Relaxed structures from a DFT study of Hf(OEt)4 adsorbed on Ru(0001), with a full layer of H in fcc hollows

They can include metastable forms and reference structures, such as a clean host or a free molecule. Learned potentials proposed many of the starting structures, and made any amorphous part.

A slab (C8H45HfO4Ru100), relaxed in r2SCAN+rVV10 with the first 50 atoms held:
158
Lattice="13.485 0 0 -6.7425 11.6784 0 0 0 31" pbc="T T F"
Ru 0 1.557 5
Ru 2.697 1.557 5
Ru 5.394 1.557 5
Ru 8.091 1.557 5
Ru 10.788 1.557 5
Ru -1.349 3.893 5
Ru 1.349 3.893 5
Ru 4.045 3.893 5
Ru 6.742 3.893 5
Ru 9.44 3.893 5
Ru -2.697 6.229 5
Ru 0 6.229 5
Ru 2.697 6.229 5
Ru 5.394 6.229 5
Ru 8.091 6.229 5
Ru -4.045 8.564 5
Ru -1.349 8.564 5
Ru 1.349 8.564 5
Ru 4.045 8.564 5
Ru 6.742 8.564 5
Ru -5.394 10.9 5
Ru -2.697 10.9 5
Ru 0 10.9 5
Ru 2.697 10.9 5
Ru 5.394 10.9 5
Ru 1.349 0.779 7.126
Ru 4.045 0.779 7.126
Ru 6.742 0.779 7.126
Ru 9.44 0.779 7.126
Ru 12.136 0.779 7.126
Ru 0 3.114 7.126
Ru 2.697 3.114 7.126
Ru 5.394 3.114 7.126
Ru 8.091 3.114 7.126
Ru 10.788 3.114 7.126
Ru -1.349 5.45 7.126
Ru 1.349 5.45 7.126
Ru 4.045 5.45 7.126
Ru 6.742 5.45 7.126
Ru 9.44 5.45 7.126
Ru -2.697 7.786 7.126
Ru 0 7.786 7.126
Ru 2.697 7.786 7.126
Ru 5.394 7.786 7.126
Ru 8.091 7.786 7.126
Ru -4.045 10.121 7.126
Ru -1.349 10.121 7.126
Ru 1.349 10.121 7.126
Ru 4.045 10.121 7.126
Ru 6.742 10.121 7.126
Ru 0.003 1.556 9.234
Ru 2.7 1.556 9.236
Ru 5.397 1.556 9.238
Ru 8.094 1.555 9.233
Ru 10.791 1.556 9.234
Ru -1.346 3.891 9.235
Ru 1.351 3.892 9.232
Ru 4.049 3.892 9.239
Ru 6.744 3.891 9.238
Ru 9.442 3.892 9.233
Ru -2.694 6.227 9.235
Ru 0.003 6.227 9.234
Ru 2.7 6.226 9.237
Ru 5.397 6.226 9.238
Ru 8.094 6.227 9.234
Ru -4.043 8.562 9.235
Ru -1.346 8.563 9.232
Ru 1.35 8.562 9.233
Ru 4.047 8.563 9.235
Ru 6.746 8.563 9.231
Ru -5.39 10.899 9.235
Ru -2.694 10.898 9.233
Ru 0.003 10.898 9.233
Ru 2.699 10.898 9.235
Ru 5.397 10.898 9.234
Ru 1.349 0.779 11.347
Ru 4.044 0.779 11.346
Ru 6.745 0.779 11.345
Ru 9.441 0.779 11.346
Ru 12.137 0.778 11.345
Ru 0.001 3.114 11.345
Ru 2.695 3.116 11.348
Ru 8.091 3.111 11.347
Ru 10.788 3.114 11.347
Ru -1.349 5.45 11.347
Ru 1.35 5.446 11.348
Ru 9.44 5.448 11.346
Ru -2.695 7.786 11.346
Ru 0 7.786 11.345
Ru 2.698 7.786 11.345
Ru 5.398 7.787 11.344
Ru 8.089 7.786 11.344
Ru -4.045 10.121 11.346
Ru -1.349 10.12 11.345
Ru 1.349 10.12 11.346
Ru 4.045 10.122 11.346
Ru 6.743 10.122 11.345
Ru 5.395 3.113 11.354
Ru 4.044 5.448 11.352
Ru 6.742 5.449 11.352
H 10.787 0.001 12.38
H 13.484 -0.001 12.379
H 1.348 2.334 12.382
H 4.02 2.335 12.363
H 6.76 2.326 12.376
H 9.438 2.338 12.383
H 12.135 2.336 12.379
H -2.691 4.668 12.379
H -0.002 4.672 12.38
H 2.683 4.666 12.385
H 5.408 4.681 12.377
H 8.084 4.658 12.367
H -4.043 7.017 12.367
H -1.351 7.007 12.382
H 1.34 6.999 12.373
H 4.056 7.027 12.354
H 6.737 7.007 12.379
H -5.395 9.349 12.377
H -2.698 9.345 12.383
H 0 9.344 12.382
H 5.394 9.348 12.375
H 2.696 9.351 12.38
H -4.053 11.674 12.379
H -1.341 11.674 12.367
H 1.353 11.674 12.376
H 4.346 0.987 14.209
H 9.089 5.505 14.214
H 2.81 7.401 14.207
H 6.839 0.85 14.479
H 7.951 7.73 14.462
H 5.105 8.334 14.605
O 5.065 2.834 14.694
O 4.064 5.885 14.753
C 4.86 1.489 15.043
O 7.23 5.218 15.005
C 8.516 5.758 15.118
C 3.414 7.087 15.072
C 6.168 0.785 15.339
Hf 5.43 4.631 15.339
C 8.474 7.261 15.299
H -4 7.672 15.342
C 4.403 8.178 15.428
H 3.891 9.123 15.625
H -0.746 11.408 15.562
H 4.187 1.432 15.908
H 2.714 6.913 15.9
H 9.032 5.283 15.963
H 6.667 1.245 16.197
H 7.949 7.526 16.22
H 4.975 7.903 16.319
O 5.279 4.554 17.239
H 7.763 4.088 18.14
H 7.457 5.83 18.156
C 5.72 4.622 18.569
C 7.211 4.884 18.643
H 5.474 3.678 19.069
H 5.166 5.416 19.084
H 7.543 4.933 19.682

A slab (C8H45HfO4Ru100), relaxed in r2SCAN+rVV10 with the first 50 atoms held:
158
Lattice="13.485 0 0 -6.7425 11.6784 0 0 0 31" pbc="T T F"
Ru 0 1.557 5
Ru 2.697 1.557 5
Ru 5.394 1.557 5
Ru 8.091 1.557 5
Ru 10.788 1.557 5
Ru -1.349 3.893 5
Ru 1.349 3.893 5
Ru 4.045 3.893 5
Ru 6.742 3.893 5
Ru 9.44 3.893 5
Ru -2.697 6.229 5
Ru 0 6.229 5
Ru 2.697 6.229 5
Ru 5.394 6.229 5
Ru 8.091 6.229 5
Ru -4.045 8.564 5
Ru -1.349 8.564 5
Ru 1.349 8.564 5
Ru 4.045 8.564 5
Ru 6.742 8.564 5
Ru -5.394 10.9 5
Ru -2.697 10.9 5
Ru 0 10.9 5
Ru 2.697 10.9 5
Ru 5.394 10.9 5
Ru 1.349 0.779 7.126
Ru 4.045 0.779 7.126
Ru 6.742 0.779 7.126
Ru 9.44 0.779 7.126
Ru 12.136 0.779 7.126
Ru 0 3.114 7.126
Ru 2.697 3.114 7.126
Ru 5.394 3.114 7.126
Ru 8.091 3.114 7.126
Ru 10.788 3.114 7.126
Ru -1.349 5.45 7.126
Ru 1.349 5.45 7.126
Ru 4.045 5.45 7.126
Ru 6.742 5.45 7.126
Ru 9.44 5.45 7.126
Ru -2.697 7.786 7.126
Ru 0 7.786 7.126
Ru 2.697 7.786 7.126
Ru 5.394 7.786 7.126
Ru 8.091 7.786 7.126
Ru -4.045 10.121 7.126
Ru -1.349 10.121 7.126
Ru 1.349 10.121 7.126
Ru 4.045 10.121 7.126
Ru 6.742 10.121 7.126
Ru 0.003 1.555 9.233
Ru 2.7 1.555 9.239
Ru 5.396 1.554 9.237
Ru 8.093 1.556 9.235
Ru 10.791 1.556 9.235
Ru -1.346 3.891 9.234
Ru 1.351 3.891 9.233
Ru 4.048 3.891 9.236
Ru 6.746 3.891 9.232
Ru 9.442 3.891 9.234
Ru -2.694 6.226 9.233
Ru 0.003 6.226 9.232
Ru 2.7 6.227 9.234
Ru 5.397 6.227 9.234
Ru 8.094 6.227 9.234
Ru -4.043 8.563 9.236
Ru -1.346 8.564 9.234
Ru 1.352 8.563 9.235
Ru 4.048 8.563 9.234
Ru 6.745 8.563 9.236
Ru -5.39 10.898 9.238
Ru -2.695 10.899 9.237
Ru 0.002 10.899 9.234
Ru 2.7 10.899 9.234
Ru 5.397 10.899 9.232
Ru 1.347 0.778 11.348
Ru 6.743 0.779 11.347
Ru 9.441 0.779 11.346
Ru 12.137 0.778 11.346
Ru 0.001 3.114 11.346
Ru 2.697 3.115 11.345
Ru 5.396 3.115 11.344
Ru 8.091 3.114 11.346
Ru 10.788 3.114 11.346
Ru -1.348 5.449 11.345
Ru 1.349 5.45 11.346
Ru 6.743 5.449 11.346
Ru 9.44 5.448 11.345
Ru 4.046 5.45 11.347
Ru -2.695 7.785 11.344
Ru 0.001 7.783 11.343
Ru 2.698 7.786 11.347
Ru 5.395 7.786 11.346
Ru 8.09 7.787 11.346
Ru 1.35 10.122 11.345
Ru 4.046 10.121 11.346
Ru 6.742 10.122 11.346
Ru 4.046 0.774 11.354
Ru -4.044 10.123 11.354
Ru -1.352 10.123 11.351
H 2.676 0.01 12.377
H 8.09 0.012 12.375
H 10.785 0 12.381
H -1.349 2.337 12.379
H 1.342 2.33 12.377
H 4.055 2.346 12.354
H 6.743 2.332 12.379
H 9.439 2.336 12.38
H -2.697 4.674 12.381
H 0 4.672 12.381
H 2.696 4.683 12.378
H 5.392 4.677 12.377
H 8.09 4.675 12.382
H -4.04 7.004 12.366
H -1.348 7.004 12.376
H 1.352 7.006 12.377
H 4.044 7.008 12.381
H 6.735 7.001 12.378
H -2.681 9.327 12.375
H -0.007 9.338 12.358
H 2.701 9.338 12.38
H 5.394 9.343 12.381
H 8.074 9.349 12.366
H -6.742 11.676 12.383
H -1.333 11.674 12.383
H 2.88 2.869 14.215
H 8.36 8.065 14.195
H 0.996 10.239 14.227
H 5.37 3.054 14.482
H -0.051 7.969 14.471
H -2.775 7.271 14.579
O 3.632 1.055 14.77
O -3.972 9.653 14.759
C 3.402 2.407 15.067
C -4.541 8.406 15.063
C 0.455 9.952 15.139
O -0.855 10.441 15.061
C 4.697 3.143 15.338
H 1.503 8.075 15.312
C 0.475 8.446 15.301
C -3.483 7.376 15.405
Hf -2.674 10.952 15.404
H 4.509 4.204 15.518
H 9.55 6.399 15.594
H 2.726 2.483 15.93
H 8.236 8.523 15.894
H 0.969 10.436 15.98
H 5.202 2.725 16.213
H -0.015 8.15 16.231
H -2.926 7.677 16.298
O -2.848 10.974 17.304
H -0.712 9.647 18.248
H -0.381 11.384 18.277
C -2.442 10.87 18.642
C -0.957 10.585 18.748
H -3.019 10.071 19.124
H 4.054 0.127 19.158
H -0.652 10.509 19.794

A slab (C8H45HfO4Ru100), relaxed in r2SCAN+rVV10 with the first 50 atoms held:
158
Lattice="13.485 0 0 -6.7425 11.6784 0 0 0 31" pbc="T T F"
Ru 0 1.557 5
Ru 2.697 1.557 5
Ru 5.394 1.557 5
Ru 8.091 1.557 5
Ru 10.788 1.557 5
Ru -1.349 3.893 5
Ru 1.349 3.893 5
Ru 4.045 3.893 5
Ru 6.742 3.893 5
Ru 9.44 3.893 5
Ru -2.697 6.229 5
Ru 0 6.229 5
Ru 2.697 6.229 5
Ru 5.394 6.229 5
Ru 8.091 6.229 5
Ru -4.045 8.564 5
Ru -1.349 8.564 5
Ru 1.349 8.564 5
Ru 4.045 8.564 5
Ru 6.742 8.564 5
Ru -5.394 10.9 5
Ru -2.697 10.9 5
Ru 0 10.9 5
Ru 2.697 10.9 5
Ru 5.394 10.9 5
Ru 1.349 0.779 7.126
Ru 4.045 0.779 7.126
Ru 6.742 0.779 7.126
Ru 9.44 0.779 7.126
Ru 12.136 0.779 7.126
Ru 0 3.114 7.126
Ru 2.697 3.114 7.126
Ru 5.394 3.114 7.126
Ru 8.091 3.114 7.126
Ru 10.788 3.114 7.126
Ru -1.349 5.45 7.126
Ru 1.349 5.45 7.126
Ru 4.045 5.45 7.126
Ru 6.742 5.45 7.126
Ru 9.44 5.45 7.126
Ru -2.697 7.786 7.126
Ru 0 7.786 7.126
Ru 2.697 7.786 7.126
Ru 5.394 7.786 7.126
Ru 8.091 7.786 7.126
Ru -4.045 10.121 7.126
Ru -1.349 10.121 7.126
Ru 1.349 10.121 7.126
Ru 4.045 10.121 7.126
Ru 6.742 10.121 7.126
Ru 0.003 1.555 9.234
Ru 2.7 1.555 9.235
Ru 5.397 1.556 9.235
Ru 8.093 1.555 9.231
Ru 10.791 1.555 9.234
Ru -1.346 3.892 9.234
Ru 1.351 3.892 9.232
Ru 4.048 3.892 9.238
Ru 6.745 3.892 9.238
Ru 9.442 3.892 9.236
Ru -2.694 6.228 9.232
Ru 0.003 6.227 9.233
Ru 2.7 6.227 9.236
Ru 5.397 6.226 9.239
Ru 8.093 6.227 9.238
Ru -4.043 8.562 9.234
Ru -1.346 8.563 9.232
Ru 1.351 8.563 9.235
Ru 4.048 8.562 9.235
Ru 6.745 8.562 9.233
Ru -5.391 10.898 9.235
Ru -2.694 10.898 9.235
Ru 0.003 10.898 9.234
Ru 2.7 10.898 9.235
Ru 5.397 10.898 9.234
Ru 1.349 0.777 11.346
Ru 4.045 0.778 11.345
Ru 6.745 0.781 11.347
Ru 9.44 0.777 11.345
Ru 12.137 0.778 11.346
Ru -0.001 3.114 11.345
Ru 2.695 3.116 11.345
Ru 8.09 3.11 11.345
Ru 10.79 3.114 11.347
Ru -1.349 5.45 11.346
Ru 1.349 5.447 11.344
Ru 9.441 5.449 11.345
Ru -2.696 7.786 11.345
Ru -0.001 7.786 11.345
Ru 2.699 7.786 11.346
Ru 5.398 7.786 11.348
Ru 8.089 7.787 11.347
Ru -4.045 10.122 11.347
Ru -1.348 10.12 11.345
Ru 1.349 10.121 11.347
Ru 4.046 10.121 11.347
Ru 6.743 10.121 11.346
Ru 5.396 3.115 11.35
Ru 4.046 5.449 11.353
Ru 6.743 5.452 11.354
H -0.001 0.002 12.38
H 2.691 -0.001 12.381
H 8.09 0.001 12.381
H 10.787 0.001 12.38
H -1.349 2.336 12.381
H 1.342 2.335 12.373
H 4.035 2.345 12.36
H 6.745 2.333 12.387
H 9.443 2.334 12.375
H 8.105 4.648 12.353
H -2.69 4.668 12.38
H -0.007 4.669 12.377
H 2.687 4.666 12.378
H 5.382 4.66 12.378
H -4.051 7.021 12.371
H -1.35 7.005 12.382
H 1.338 7.004 12.367
H 4.057 7.019 12.367
H 6.744 7.03 12.383
H -5.394 9.344 12.381
H -2.698 9.344 12.381
H 0.001 9.341 12.382
H 5.39 9.343 12.382
H 2.696 9.351 12.379
H -1.338 11.673 12.371
H 4.417 1.098 14.218
H 9.074 5.594 14.164
H 2.733 7.458 14.218
H 2.41 2.575 14.542
H 1.39 5.352 14.48
H 8.688 3.159 14.629
O 7.115 5.314 14.67
O 3.964 5.952 14.831
O 5.013 2.888 14.998
C 8.474 5.264 15.025
C 4.285 1.698 15.129
C 2.872 6.794 15.085
C 1.606 6 15.333
H 2.246 1.037 15.405
C 2.812 1.97 15.359
C 8.896 3.867 15.434
Hf 5.379 4.746 15.359
H 0.754 6.669 15.478
H 9.966 3.832 15.656
H 8.665 5.981 15.835
H 3.098 7.438 15.944
H 4.704 1.112 15.958
H 1.712 5.373 16.222
H 2.66 2.516 16.294
H 8.349 3.544 16.325
O 5.52 4.854 17.26
H 6.204 2.364 17.981
H 4.463 2.571 18.215
C 5.446 2.85 18.6
C 5.62 4.356 18.567
H 6.599 4.634 18.976
H 4.859 4.841 19.189
H 5.538 2.473 19.62

A slab (C8H45HfO4Ru100), relaxed in r2SCAN+rVV10 with the first 50 atoms held:
158
Lattice="13.485 0 0 -6.7425 11.6784 0 0 0 31" pbc="T T F"
Ru 0 1.557 5
Ru 2.697 1.557 5
Ru 5.394 1.557 5
Ru 8.091 1.557 5
Ru 10.788 1.557 5
Ru -1.349 3.893 5
Ru 1.349 3.893 5
Ru 4.045 3.893 5
Ru 6.742 3.893 5
Ru 9.44 3.893 5
Ru -2.697 6.229 5
Ru 0 6.229 5
Ru 2.697 6.229 5
Ru 5.394 6.229 5
Ru 8.091 6.229 5
Ru -4.045 8.564 5
Ru -1.349 8.564 5
Ru 1.349 8.564 5
Ru 4.045 8.564 5
Ru 6.742 8.564 5
Ru -5.394 10.9 5
Ru -2.697 10.9 5
Ru 0 10.9 5
Ru 2.697 10.9 5
Ru 5.394 10.9 5
Ru 1.349 0.779 7.126
Ru 4.045 0.779 7.126
Ru 6.742 0.779 7.126
Ru 9.44 0.779 7.126
Ru 12.136 0.779 7.126
Ru 0 3.114 7.126
Ru 2.697 3.114 7.126
Ru 5.394 3.114 7.126
Ru 8.091 3.114 7.126
Ru 10.788 3.114 7.126
Ru -1.349 5.45 7.126
Ru 1.349 5.45 7.126
Ru 4.045 5.45 7.126
Ru 6.742 5.45 7.126
Ru 9.44 5.45 7.126
Ru -2.697 7.786 7.126
Ru 0 7.786 7.126
Ru 2.697 7.786 7.126
Ru 5.394 7.786 7.126
Ru 8.091 7.786 7.126
Ru -4.045 10.121 7.126
Ru -1.349 10.121 7.126
Ru 1.349 10.121 7.126
Ru 4.045 10.121 7.126
Ru 6.742 10.121 7.126
Ru 0.003 1.555 9.239
Ru 2.7 1.555 9.235
Ru 5.397 1.556 9.235
Ru 8.094 1.556 9.235
Ru 10.792 1.554 9.236
Ru -1.347 3.891 9.234
Ru 1.351 3.891 9.231
Ru 4.049 3.891 9.233
Ru 6.745 3.891 9.232
Ru 9.442 3.891 9.234
Ru -2.695 6.227 9.235
Ru 0.002 6.227 9.234
Ru 2.7 6.227 9.234
Ru 5.397 6.227 9.232
Ru 8.094 6.226 9.233
Ru -4.043 8.562 9.235
Ru -1.346 8.563 9.234
Ru 1.351 8.563 9.234
Ru 4.048 8.563 9.234
Ru 6.746 8.563 9.239
Ru -5.393 10.898 9.241
Ru -2.694 10.899 9.233
Ru 0.003 10.899 9.235
Ru 2.7 10.899 9.233
Ru 5.398 10.898 9.239
Ru 4.046 0.776 11.346
Ru 6.743 0.778 11.347
Ru 9.441 0.775 11.347
Ru 0.004 3.115 11.345
Ru 2.695 3.115 11.343
Ru 5.396 3.116 11.345
Ru 8.09 3.115 11.345
Ru 10.788 3.115 11.345
Ru 4.047 5.449 11.344
Ru 6.741 5.448 11.345
Ru 9.441 5.448 11.348
Ru -1.349 5.45 11.347
Ru 1.348 5.45 11.345
Ru -2.696 7.785 11.347
Ru 0 7.785 11.346
Ru 2.696 7.786 11.346
Ru 5.391 7.786 11.344
Ru 8.093 7.786 11.346
Ru -4.043 10.12 11.348
Ru -1.348 10.121 11.346
Ru 1.349 10.121 11.346
Ru 4.046 10.121 11.349
Ru 1.349 0.778 11.354
Ru 12.136 0.776 11.351
Ru 6.742 10.119 11.356
H 0.004 0.019 12.378
H 8.09 0.001 12.381
H -1.339 2.345 12.359
H 1.347 2.345 12.38
H 4.048 2.347 12.362
H 6.739 2.336 12.382
H 9.43 2.331 12.372
H -2.697 4.675 12.382
H 0.001 4.677 12.376
H 2.696 4.68 12.374
H 5.392 4.673 12.383
H 8.09 4.674 12.381
H -4.041 7.002 12.379
H -1.349 7.007 12.381
H 1.347 7.006 12.38
H 4.037 7.002 12.374
H 6.735 7.003 12.366
H -5.364 9.338 12.366
H -2.698 9.344 12.383
H -0.002 9.343 12.379
H 2.696 9.342 12.381
H 5.365 9.329 12.374
H -4.046 11.665 12.374
H -1.342 11.675 12.378
H 4.038 11.674 12.386
H 3.804 1.019 14.232
H 10.896 2.482 14.249
H 7.689 8.022 14.223
H 2.722 3.278 14.457
H 5.21 7.689 14.454
H -0.294 3.459 14.557
O 6.796 9.819 14.625
O 1.893 0.794 14.909
O 12.154 1.03 14.944
C 7.117 8.507 15.028
C 3.191 1.28 15.108
C 11.5 2.258 15.139
C 3.19 2.781 15.31
C 5.865 7.709 15.327
H 4.211 3.158 15.407
C -0.999 3.382 15.39
Hf -6.522 11.625 15.352
H -1.515 4.339 15.491
H 6.12 6.679 15.589
H 7.773 8.533 15.91
H 3.642 0.776 15.973
H 10.802 2.16 15.981
H 2.631 3.048 16.21
H 5.314 8.156 16.157
H -0.426 3.199 16.304
O -6.483 11.388 17.245
H 11.267 0.129 18.172
H 12.19 1.634 18.306
C 6.621 11.525 18.587
C 12.071 0.629 18.716
H 6.506 10.526 19.023
H 0.685 0.35 19.133
H 11.778 0.717 19.764

A slab (C8H45HfO4Ru100), relaxed in r2SCAN+rVV10 with the first 50 atoms held:
158
Lattice="13.485 0 0 -6.7425 11.6784 0 0 0 31" pbc="T T F"
Ru 0 1.557 5
Ru 2.697 1.557 5
Ru 5.394 1.557 5
Ru 8.091 1.557 5
Ru 10.788 1.557 5
Ru -1.349 3.893 5
Ru 1.349 3.893 5
Ru 4.045 3.893 5
Ru 6.742 3.893 5
Ru 9.44 3.893 5
Ru -2.697 6.229 5
Ru 0 6.229 5
Ru 2.697 6.229 5
Ru 5.394 6.229 5
Ru 8.091 6.229 5
Ru -4.045 8.564 5
Ru -1.349 8.564 5
Ru 1.349 8.564 5
Ru 4.045 8.564 5
Ru 6.742 8.564 5
Ru -5.394 10.9 5
Ru -2.697 10.9 5
Ru 0 10.9 5
Ru 2.697 10.9 5
Ru 5.394 10.9 5
Ru 1.349 0.779 7.126
Ru 4.045 0.779 7.126
Ru 6.742 0.779 7.126
Ru 9.44 0.779 7.126
Ru 12.136 0.779 7.126
Ru 0 3.114 7.126
Ru 2.697 3.114 7.126
Ru 5.394 3.114 7.126
Ru 8.091 3.114 7.126
Ru 10.788 3.114 7.126
Ru -1.349 5.45 7.126
Ru 1.349 5.45 7.126
Ru 4.045 5.45 7.126
Ru 6.742 5.45 7.126
Ru 9.44 5.45 7.126
Ru -2.697 7.786 7.126
Ru 0 7.786 7.126
Ru 2.697 7.786 7.126
Ru 5.394 7.786 7.126
Ru 8.091 7.786 7.126
Ru -4.045 10.121 7.126
Ru -1.349 10.121 7.126
Ru 1.349 10.121 7.126
Ru 4.045 10.121 7.126
Ru 6.742 10.121 7.126
Ru 0.001 1.556 9.231
Ru 2.701 1.555 9.237
Ru 5.394 1.556 9.233
Ru 8.095 1.556 9.236
Ru 10.793 1.557 9.231
Ru -1.345 3.89 9.23
Ru 1.35 3.889 9.249
Ru 4.047 3.892 9.232
Ru 6.744 3.889 9.235
Ru 9.442 3.894 9.224
Ru -2.695 6.224 9.229
Ru 0.002 6.228 9.239
Ru 2.701 6.227 9.231
Ru 5.395 6.227 9.235
Ru 8.096 6.226 9.239
Ru -4.043 8.563 9.237
Ru -1.346 8.562 9.236
Ru 1.35 8.561 9.232
Ru 4.048 8.562 9.237
Ru 6.745 8.563 9.238
Ru -5.392 10.898 9.229
Ru -2.695 10.899 9.235
Ru 0.001 10.898 9.238
Ru 2.701 10.9 9.242
Ru 5.398 10.899 9.233
Ru 1.34 0.782 11.346
Ru 4.044 0.776 11.347
Ru 6.744 0.777 11.347
Ru 9.449 0.779 11.342
Ru 12.135 0.795 11.345
Ru -0.024 3.096 11.341
Ru 5.396 3.113 11.347
Ru 8.072 3.124 11.336
Ru -1.351 5.439 11.343
Ru 4.043 5.448 11.346
Ru 1.356 5.454 11.347
Ru 6.741 5.451 11.346
Ru 9.436 5.453 11.342
Ru -2.698 7.784 11.346
Ru -0.001 7.784 11.348
Ru 2.696 7.785 11.347
Ru 5.396 7.784 11.349
Ru 8.091 7.784 11.349
Ru -4.045 10.118 11.347
Ru -1.348 10.121 11.35
Ru 1.347 10.12 11.345
Ru 4.048 10.108 11.344
Ru 6.742 10.119 11.342
Ru 2.7 3.116 11.351
Ru 10.805 3.103 11.356
H 0.001 4.726 12.338
H -0.011 0.047 12.378
H 1.408 2.302 12.359
H 4.047 2.336 12.383
H 6.753 2.336 12.383
H 9.483 2.45 12.369
H -2.654 4.596 12.396
H 2.685 4.66 12.389
H 5.391 4.674 12.379
H 8.084 4.675 12.379
H -4.046 7.006 12.378
H -1.352 6.998 12.376
H 1.347 7.009 12.386
H 4.043 7.006 12.379
H 6.742 7.006 12.387
H -5.388 9.341 12.375
H -2.7 9.341 12.383
H -0.005 9.343 12.384
H 2.701 9.347 12.381
H 5.397 9.338 12.383
H -4.058 11.677 12.377
H -1.348 11.676 12.383
H 1.328 11.663 12.354
H 4.127 11.675 12.38
Hf 11.151 2.018 14.09
O -0.201 2.948 14.243
H 7.474 1.003 14.354
O 9.501 1.14 14.493
H 0.303 2.167 14.524
H 1.207 4.426 14.543
H 1.69 10.371 14.511
H 7.321 10.415 14.491
H 4.815 10.512 14.546
H -3 6.202 14.56
H 8.89 4.271 14.684
H -0.497 4.884 14.756
O 12.332 0.705 14.967
C 0.248 4.12 14.972
C 8.278 0.767 15.066
O 10.803 3.624 15.125
C 5.423 11.02 15.308
C 9.675 4.412 15.441
C 6.771 10.343 15.432
C 1.513 10.97 15.407
C 10.066 5.874 15.514
H 9.196 6.497 15.735
H 6.649 9.285 15.674
H 0.54 10.692 15.819
H 8.106 1.376 15.962
H 2.286 10.73 16.139
H -6.118 10.814 16.216
H -2.67 6.031 16.294
H 4.874 10.954 16.256
C 0.346 3.835 16.449
H 9.264 4.079 16.402
H 1.07 3.041 16.651
H -0.625 3.54 16.844
H 0.682 4.732 16.973

The free adsorbate (C8H20HfO4), relaxed in r2SCAN+rVV10:
33
C8H20HfO4
Hf -0.472 -0.421 -0.128
C -2.201 3.021 -0.048
C -2.164 2.137 -1.28
O -1.446 0.96 -1.043
H -2.77 3.932 -0.242
H -2.667 2.492 0.785
H -1.189 3.303 0.249
H -3.183 1.878 -1.591
H -1.698 2.674 -2.116
C 2.347 1.786 -1.424
C 2.581 0.356 -0.978
O 1.393 -0.245 -0.546
H 1.957 2.383 -0.597
H 1.623 1.816 -2.24
H 3.278 2.242 -1.768
H 3.31 0.329 -0.158
H 3 -0.234 -1.802
C 1.144 0.391 3.228
C -0.325 0.037 3.101
O -0.681 -0.195 1.769
H 1.766 -0.419 2.841
H 1.369 1.295 2.658
H 1.412 0.566 4.272
H -0.945 0.851 3.498
H -0.55 -0.858 3.693
C 0.05 -4.109 -1.463
C -1.276 -3.474 -1.091
O -1.108 -2.154 -0.667
H 0.528 -3.549 -2.269
H 0.724 -4.113 -0.604
H -0.094 -5.139 -1.795
H -1.955 -3.49 -1.953
H -1.757 -4.05 -0.29
